Relaxed structures: P-3m1 MgBr2(0001) on R-3m Ba3V2O8(0001)

7 cells of MgBr2(0001) on 3 of Ba3V2O8(0001), with [5-4-10] along [10-10]; the film is strained by −1.5% and −1.5% in the plane and +1.1% along its normal. The learned potential PET-MAD placed the film on the substrate, for up to three pairs of terminations. DFT then relaxed up to 6 Å on each side of the interface, with the rest of the substrate held and the rest of the film rigid, and the same atoms of each slab alone.

The interface (27 Ba, 42 Br, 21 Mg, 72 O and 18 V atoms), relaxed in r2SCAN+rVV10:
180
Lattice="0 9.9606 0 -8.6261 -4.9803 0 0 0 51.84" pbc="T T F"
Ba -5.745 -0.002 6.802
Ba -8.62 4.979 6.802
Ba -2.87 4.979 6.802
O -7.123 -2.504 7.264
O -2.897 0.064 7.251
O -7.234 2.442 7.261
O -1.483 2.442 7.261
O -4.248 2.477 7.264
O -5.773 5.044 7.251
O -0.022 5.044 7.251
O -4.359 7.423 7.261
O -1.373 7.457 7.264
V -2.875 1.658 7.852
V -5.75 6.638 7.852
V 0.001 6.638 7.852
Ba -8.625 -1.654 9.342
Ba -2.874 -1.654 9.342
O -5.752 -0.006 9.268
Ba -5.75 3.327 9.342
O -2.876 4.974 9.268
O -0.001 9.954 9.268
O -8.625 1.642 9.564
O -2.874 1.642 9.564
O -5.749 6.622 9.564
V -5.751 0 10.979
V 0 0 10.979
V -2.876 4.98 10.979
O -7.15 -0.808 11.546
O -4.352 -0.808 11.546
O -1.399 -0.808 11.546
O -5.751 1.616 11.546
O 0 1.615 11.546
O -7.227 4.173 11.546
O -4.274 4.173 11.546
O -1.476 4.173 11.546
O -2.875 6.596 11.546
Ba -5.751 -3.32 12.12
Ba -2.875 1.66 12.12
Ba 0 6.64 12.12
Ba -2.875 -1.66 13.752
Ba -5.751 3.32 13.752
Ba 0 3.32 13.752
O -7.227 -4.173 14.326
O -5.751 -1.615 14.326
O -7.15 0.808 14.326
O -4.352 0.808 14.326
O -1.399 0.808 14.326
O -2.875 3.365 14.326
O -4.274 5.788 14.326
O -1.476 5.788 14.326
O 0 8.345 14.326
V -5.751 0 14.909
V 0 0 14.909
V -2.875 4.98 14.909
O -2.875 -1.66 16.354
O -5.751 3.32 16.354
O 0 3.32 16.354
Ba -5.751 -3.32 16.483
Ba -2.875 1.66 16.483
Ba 0 6.64 16.483
O -5.751 0 16.613
O 0 0 16.613
O -2.875 4.98 16.613
V -2.875 -1.66 18.058
V -5.751 3.32 18.058
V 0 3.32 18.058
O -7.227 -2.468 18.641
O -4.274 -2.468 18.641
O -2.875 -0.045 18.641
O -7.15 2.512 18.641
O -4.352 2.512 18.641
O -1.399 2.512 18.641
O -5.751 4.936 18.641
O 0 4.936 18.641
O -1.476 7.493 18.641
Ba -5.751 0 19.215
Ba 0 0 19.215
Ba -2.875 4.98 19.215
Ba -5.751 -3.32 20.847
Ba -2.875 1.66 20.847
Ba 0 6.64 20.847
O -7.227 -0.852 21.421
O -4.274 -0.852 21.421
O -1.476 -0.852 21.421
O -5.751 1.705 21.421
O 0 1.705 21.421
O -7.15 4.128 21.421
O -4.352 4.128 21.421
O -1.399 4.128 21.421
O -2.875 6.685 21.421
V -2.875 -1.659 21.988
V -5.751 3.32 21.991
V 0.001 3.32 21.988
O -5.764 -3.328 23.437
O -2.917 1.632 23.434
O -8.548 1.672 23.429
Ba -5.75 0.013 23.63
Ba -8.612 4.983 23.63
Ba -2.902 4.977 23.612
O -5.743 3.329 23.701
O -0.003 3.311 23.696
O -2.868 8.292 23.696
V -5.75 -3.31 25.15
V -8.604 1.655 25.138
V -2.895 1.653 25.145
O -5.626 -1.716 25.733
O -1.553 0.779 25.739
O -2.791 3.259 25.721
O -4.413 5.764 25.739
O -1.426 5.917 25.69
O -7.179 -4.02 25.762
O -7.298 0.758 25.762
O -4.323 0.963 25.764
O -8.525 3.248 25.753
Ba -0.051 3.323 26.158
Ba -5.737 3.352 26.18
Ba -2.84 8.266 26.158
Br -2.561 2.544 29.328
Br -5.033 5.41 29.344
Br -1.32 6.114 29.33
Br -0.1 9.667 29.329
Br -7.463 -1.718 29.413
Br -3.816 -0.994 29.417
Br -6.262 1.826 29.378
Mg -2.966 4.684 30.838
Mg -5.426 -2.449 30.941
Mg -7.92 0.426 30.907
Mg -4.198 1.158 30.909
Mg -0.524 1.82 30.875
Mg -6.679 3.988 30.872
Mg -1.716 8.243 30.881
Br -7.091 -3.859 32.419
Br -5.849 -0.285 32.422
Br -2.149 0.415 32.414
Br -8.308 2.559 32.414
Br -4.613 3.284 32.399
Br -0.931 3.969 32.396
Br -3.362 6.806 32.406
Br -7.491 -1.715 35.696
Br -3.795 -1.003 35.696
Br -6.259 1.843 35.696
Br -2.562 2.554 35.696
Br -5.027 5.4 35.696
Br -1.33 6.112 35.696
Br -0.098 9.669 35.696
Mg -5.437 -2.426 37.214
Mg -7.902 0.42 37.214
Mg -4.205 1.131 37.214
Mg -0.508 1.843 37.214
Mg -6.67 3.977 37.214
Mg -2.973 4.689 37.214
Mg -1.74 8.246 37.214
Br -7.08 -3.849 38.731
Br -5.848 -0.292 38.731
Br -2.151 0.419 38.731
Br -8.313 2.554 38.731
Br -4.616 3.265 38.731
Br -0.919 3.977 38.731
Br -3.384 6.823 38.731
Br -7.486 -1.715 42.04
Br -3.789 -1.004 42.04
Br -6.254 1.842 42.04
Br -2.557 2.553 42.04
Br -5.022 5.399 42.04
Br -1.325 6.111 42.04
Br -0.092 9.668 42.04
Mg -5.431 -2.425 43.559
Mg -7.896 0.421 43.559
Mg -4.199 1.133 43.559
Mg -0.502 1.844 43.559
Mg -6.663 3.979 43.559
Mg -2.966 4.69 43.559
Mg -1.734 8.248 43.559
Br -7.076 -3.85 45.084
Br -5.844 -0.293 45.084
Br -2.147 0.419 45.084
Br -8.308 2.553 45.084
Br -4.611 3.264 45.084
Br -0.914 3.976 45.084
Br -3.379 6.822 45.084

The strained slab of P-3m1 MgBr2(0001) alone (42 Br and 21 Mg atoms), relaxed in r2SCAN+rVV10:
63
Lattice="0 9.9606 0 -8.6261 -4.9803 0 0 0 28.8" pbc="T T F"
Br -7.488 -1.71 6.537
Br -3.791 -0.999 6.538
Br -6.256 1.846 6.537
Br -2.559 2.558 6.537
Br -5.024 5.403 6.538
Br -1.327 6.116 6.536
Br -0.096 9.673 6.537
Mg -5.436 -2.421 8.062
Mg -7.901 0.425 8.062
Mg -4.203 1.136 8.063
Mg -0.506 1.848 8.062
Mg -6.668 3.982 8.062
Mg -2.97 4.694 8.062
Mg -1.739 8.251 8.063
Br -7.077 -3.846 9.58
Br -5.845 -0.289 9.58
Br -2.147 0.423 9.581
Br -8.309 2.557 9.581
Br -4.611 3.269 9.58
Br -0.915 3.981 9.581
Br -3.38 6.825 9.581
Br -7.486 -1.714 12.875
Br -3.789 -1.002 12.875
Br -6.254 1.843 12.875
Br -2.557 2.555 12.875
Br -5.021 5.401 12.875
Br -1.324 6.112 12.875
Br -0.092 9.669 12.875
Mg -5.432 -2.425 14.393
Mg -7.896 0.421 14.393
Mg -4.2 1.132 14.393
Mg -0.503 1.843 14.393
Mg -6.664 3.978 14.393
Mg -2.967 4.689 14.393
Mg -1.735 8.247 14.393
Br -7.075 -3.849 15.91
Br -5.843 -0.291 15.91
Br -2.146 0.42 15.91
Br -8.307 2.554 15.91
Br -4.61 3.266 15.91
Br -0.913 3.977 15.91
Br -3.378 6.823 15.91
Br -7.481 -1.715 19.22
Br -3.784 -1.003 19.22
Br -6.248 1.843 19.22
Br -2.552 2.554 19.22
Br -5.016 5.4 19.22
Br -1.319 6.111 19.22
Br -0.087 9.669 19.22
Mg -5.426 -2.424 20.738
Mg -7.89 0.422 20.738
Mg -4.193 1.133 20.738
Mg -0.496 1.845 20.738
Mg -6.658 3.979 20.738
Mg -2.961 4.691 20.738
Mg -1.729 8.248 20.738
Br -7.071 -3.85 22.264
Br -5.838 -0.292 22.264
Br -2.141 0.419 22.264
Br -8.303 2.554 22.264
Br -4.606 3.265 22.264
Br -0.909 3.977 22.264
Br -3.374 6.822 22.264
